Relaxed structures from a DFT study of the gas-phase abstraction TaI5 + H → TaI4 + HI

They can include metastable forms and fragments. Learned potentials proposed many of the starting structures.

The products' complex (1 H, 5 I and 1 Ta atoms, doublet), relaxed in ωB97X-D3(BJ):
7
pbc="F F F"
Ta 0.446 -0.427 -0.257
I -0.226 0.154 -2.741
I -1.642 1.575 0.108
I 2.038 1.243 0.976
I 2.269 -2.197 -0.874
I -1.123 -2.046 1.072
H -1.763 1.699 1.716
